Relaxed surfaces of GeZn2Te4 (I-4)

Miller indices refer to the conventional cell with roughly a = 5.9 Å, c = 12.0 Å. A slab's termination, or an adsorbate's site, needn't be the most stable one. Unless it was free, the lattice is the bulk crystal's, which may come from another functional.

A (001) slab (6 Ge, 24 Te and 12 Zn atoms), relaxed in r2SCAN+rVV10 with the first 24 atoms held:
42
Lattice="5.9094 0 0 0 11.8189 0 0 0 32.0593" pbc="T T F"
Te 4.292 1.387 11.695
Te 1.617 4.522 11.695
Te 4.292 7.297 11.695
Te 1.617 10.432 11.695
Zn 0 2.955 13.063
Zn 0 8.864 13.063
Te 1.568 1.338 14.432
Te 4.342 4.572 14.432
Te 1.568 7.247 14.432
Te 4.342 10.481 14.432
Ge 0 0 16.03
Zn 2.955 2.955 16.03
Ge 0 5.909 16.03
Zn 2.955 8.864 16.03
Te 4.572 1.568 17.628
Te 1.338 4.342 17.628
Te 4.572 7.477 17.628
Te 1.338 10.251 17.628
Zn 2.955 0 18.996
Zn 2.955 5.909 18.996
Te 1.387 1.617 20.365
Te 4.522 4.292 20.365
Te 1.387 7.526 20.365
Te 4.522 10.202 20.365
Zn 2.955 0 8.388
Te 4.446 4.385 8.437
Te 1.464 7.434 8.437
Te 1.264 1.777 8.49
Te 4.646 10.042 8.491
Zn 0 5.91 10.025
Zn 0.001 0.001 10.132
Ge 3.038 3.078 10.083
Ge 2.871 8.741 10.083
Ge 2.955 8.864 21.935
Zn 5.805 0.161 21.96
Ge 2.954 2.955 22.043
Zn 0.104 5.749 21.96
Te 4.347 1.485 23.626
Te 1.563 4.426 23.626
Te 4.159 7.135 23.566
Zn 5.909 8.865 23.642
Te 1.751 10.594 23.566

A (103) slab (4 Ge, 16 Te and 8 Zn atoms), relaxed in r2SCAN+rVV10 with the first 12 atoms held:
28
Lattice="5.9094 0 0 -2.9547 10.6665 0 0 0 26.6493" pbc="T T F"
Zn 2.955 4.145 10.846
Te 1.338 6.187 11.402
Zn 2.955 8.25 11.667
Te 1.387 10.355 11.905
Ge 0 1.69 12.489
Te 4.572 3.881 12.945
Te -1.387 7.668 13.704
Zn 0 9.901 14.133
Te 1.338 1.276 14.689
Zn 2.955 3.34 14.954
Te 1.387 5.445 15.192
Ge 2.955 7.445 15.776
Te 1.382 6.943 7.082
Te 4.261 0.589 7.609
Zn 2.436 9.061 8.123
Te 4.308 4.589 8.628
Zn -0.365 2.317 8.843
Ge -0.007 6.593 9.154
Te -1.326 8.813 9.692
Te 1.628 1.869 10.445
Te 1.691 9.702 16.238
Te 4.524 2.728 17.017
Zn 0.01 5.052 17.41
Zn -0.292 9.228 17.748
Te -1.647 7.043 18.044
Ge 2.543 2.645 18.616
Te 1.533 0.43 19.122
Te 1.387 4.584 19.638

A (112) slab (4 Ge, 16 Te and 8 Zn atoms), relaxed in r2SCAN+rVV10 with the first 14 atoms held:
28
Lattice="7.2569 0 0 0 8.3572 0 0 0 25.5621" pbc="T T F"
Te 1.232 2.054 10.546
Te 4.974 4.341 10.783
Te 1.045 6.303 10.812
Te 4.934 8.195 10.84
Ge 2.445 0 11.599
Zn 6.073 2.089 11.599
Zn 2.445 4.179 11.599
Te 6.083 6.233 13.963
Te 2.568 0.163 14.199
Te 5.895 2.124 14.229
Te 2.528 4.016 14.256
Zn 0.039 0 15.016
Ge 0.039 4.179 15.016
Zn 3.667 6.268 15.016
Te 3.794 2.355 7.149
Te 3.869 6.49 7.164
Te 0.253 4.366 7.371
Te 0.393 0.587 7.905
Ge 5.05 4.35 8.144
Zn 5.015 0.316 8.228
Zn 1.432 6.54 8.224
Te 3.711 1.777 17.44
Te 0.029 8.005 17.648
Zn 4.819 4.051 17.748
Te 0.151 4.238 17.66
Te 3.491 6.225 17.663
Zn 1.176 1.882 17.794
Ge 4.905 8.193 18.923
